Relaxed crystal structures

Zr6Ni7Be16 (Fm-3m), relaxed in r2SCAN:
{"group": "Fm-3m", "cell": {"a": 10.99}, "sites": [["Zr", "24e", 0.2856, 0, 0], ["Be", "32f", 0.128, 0.128, 0.128], ["Be", "32f", 0.3233, 0.3233, 0.3233], ["Ni", "4a", 0, 0, 0], ["Ni", "24d", 0, 0.25, 0.25]]}

Zr6Co7Al16 (Fm-3m), relaxed in r2SCAN:
{"group": "Fm-3m", "cell": {"a": 12.005}, "sites": [["Zr", "24e", 0.3009, 0, 0], ["Al", "32f", 0.1185, 0.1185, 0.1185], ["Al", "32f", 0.3332, 0.3332, 0.3332], ["Co", "4a", 0, 0, 0], ["Co", "24d", 0, 0.25, 0.25]]}

Zr6Al7B16 (P-3m1), relaxed in r2SCAN:
{"group": "P-3m1", "cell": {"a": 3.099, "c": 39.024}, "sites": [["Al", "1a", 0, 0, 0], ["Zr", "2c", 0, 0, 0.0893], ["Zr", "2c", 0, 0, 0.1807], ["Zr", "2c", 0, 0, 0.2725], ["Al", "2c", 0, 0, 0.3608], ["Al", "2d", "1/3", "2/3", 0.4167], ["Al", "2d", "1/3", "2/3", 0.5281], ["B", "2d", "1/3", "2/3", 0.0412], ["B", "2d", "1/3", "2/3", 0.9588], ["B", "2d", "1/3", "2/3", 0.1348], ["B", "2d", "1/3", "2/3", 0.8652], ["B", "2d", "1/3", "2/3", 0.2267], ["B", "2d", "1/3", "2/3", 0.7733], ["B", "2d", "1/3", "2/3", 0.3201], ["B", "2d", "1/3", "2/3", 0.6793]]}

Zr6Ti7B16 (P-3m1), relaxed in r2SCAN:
{"group": "P-3m1", "cell": {"a": 3.062, "c": 39.898}, "sites": [["Ti", "1a", 0, 0, 0], ["Ti", "2c", 0, 0, 0.0803], ["Ti", "2c", 0, 0, 0.1606], ["Ti", "2c", 0, 0, 0.241], ["Zr", "2c", 0, 0, 0.3257], ["Zr", "2d", "1/3", "2/3", 0.3967], ["Zr", "2d", "1/3", "2/3", 0.5339], ["B", "2d", "1/3", "2/3", 0.0402], ["B", "2d", "1/3", "2/3", 0.9598], ["B", "2d", "1/3", "2/3", 0.1205], ["B", "2d", "1/3", "2/3", 0.8795], ["B", "2d", "1/3", "2/3", 0.2008], ["B", "2d", "1/3", "2/3", 0.7991], ["B", "2d", "1/3", "2/3", 0.2811], ["B", "2d", "1/3", "2/3", 0.7189]]}

Zr6Ti7B16 (R-3m), relaxed in r2SCAN:
{"group": "R-3m", "cell": {"a": 3.066, "c": 119.183}, "sites": [["Ti", "3a", 0, 0, 0], ["Ti", "6c", 0, 0, 0.0269], ["Ti", "6c", 0, 0, 0.0537], ["Ti", "6c", 0, 0, 0.0807], ["Zr", "6c", 0, 0, 0.109], ["Zr", "6c", 0, 0, 0.7992], ["Zr", "6c", 0, 0, 0.1554], ["B", "6c", 0, 0, 0.3468], ["B", "6c", 0, 0, 0.3737], ["B", "6c", 0, 0, 0.4005], ["B", "6c", 0, 0, 0.4274], ["B", "6c", 0, 0, 0.6801], ["B", "6c", 0, 0, 0.707], ["B", "6c", 0, 0, 0.7339], ["B", "6c", 0, 0, 0.7607]]}

Zr6Ti7B16 (Immm), relaxed in r2SCAN:
{"group": "Immm", "cell": {"a": 3.389, "b": 3.114, "c": 61.567}, "sites": [["Ti", "2a", 0, 0, 0], ["Zr", "4j", 0.5, 0, 0.4566], ["Ti", "4j", 0.5, 0, 0.0755], ["Ti", "4i", 0, 0, 0.3861], ["Zr", "4i", 0, 0, 0.1459], ["Ti", "4j", 0.5, 0, 0.3105], ["Zr", "4i", 0, 0, 0.2328], ["B", "4i", 0, 0, 0.4858], ["B", "4j", 0.5, 0, 0.0286], ["B", "4j", 0.5, 0, 0.4133], ["B", "4i", 0, 0, 0.1027], ["B", "4i", 0, 0, 0.3392], ["B", "4j", 0.5, 0, 0.1751], ["B", "4j", 0.5, 0, 0.2036], ["B", "4i", 0, 0, 0.2822]]}

Zr6Ti7B16 (Immm), relaxed in r2SCAN:
{"group": "Immm", "cell": {"a": 3.259, "b": 3.064, "c": 65.281}, "sites": [["Ti", "2a", 0, 0, 0], ["Ti", "4j", 0.5, 0, 0.46], ["Ti", "4i", 0, 0, 0.08], ["Ti", "4j", 0.5, 0, 0.3798], ["Zr", "4i", 0, 0, 0.1623], ["Zr", "4i", 0, 0, 0.3027], ["Zr", "4i", 0, 0, 0.2326], ["B", "4i", 0, 0, 0.4866], ["B", "4j", 0.5, 0, 0.0267], ["B", "4j", 0.5, 0, 0.0534], ["B", "4i", 0, 0, 0.4333], ["B", "4i", 0, 0, 0.4066], ["B", "4j", 0.5, 0, 0.1067], ["B", "4j", 0.5, 0, 0.1336], ["B", "4i", 0, 0, 0.3535]]}

Sc7Zr6B16 (R-3m), relaxed in r2SCAN:
{"group": "R-3m", "cell": {"a": 3.175, "c": 125.883}, "sites": [["Sc", "3a", 0, 0, 0], ["Zr", "6c", 0, 0, 0.0281], ["Zr", "6c", 0, 0, 0.0562], ["Zr", "6c", 0, 0, 0.0844], ["Sc", "6c", 0, 0, 0.1122], ["Sc", "6c", 0, 0, 0.8013], ["Sc", "6c", 0, 0, 0.1559], ["B", "6c", 0, 0, 0.3473], ["B", "6c", 0, 0, 0.3755], ["B", "6c", 0, 0, 0.4036], ["B", "6c", 0, 0, 0.4319], ["B", "6c", 0, 0, 0.6806], ["B", "6c", 0, 0, 0.7088], ["B", "6c", 0, 0, 0.737], ["B", "6c", 0, 0, 0.7654]]}

Zr6Be7B16 (R-3m), relaxed in r2SCAN:
{"group": "R-3m", "cell": {"a": 3.175, "c": 90.406}, "sites": [["Zr", "6c", 0, 0, 0.0196], ["Zr", "6c", 0, 0, 0.0589], ["Zr", "6c", 0, 0, 0.098], ["Be", "6c", 0, 0, 0.1295], ["Be", "6c", 0, 0, 0.4769], ["Be", "6c", 0, 0, 0.8236], ["Be", "3b", 0, 0, 0.5], ["B", "6c", 0, 0, 0.3333], ["B", "6c", 0, 0, 0.3726], ["B", "6c", 0, 0, 0.4119], ["B", "6c", 0, 0, 0.4535], ["B", "6c", 0, 0, 0.7059], ["B", "6c", 0, 0, 0.7449], ["B", "6c", 0, 0, 0.7839], ["B", "6c", 0, 0, 0.152]]}
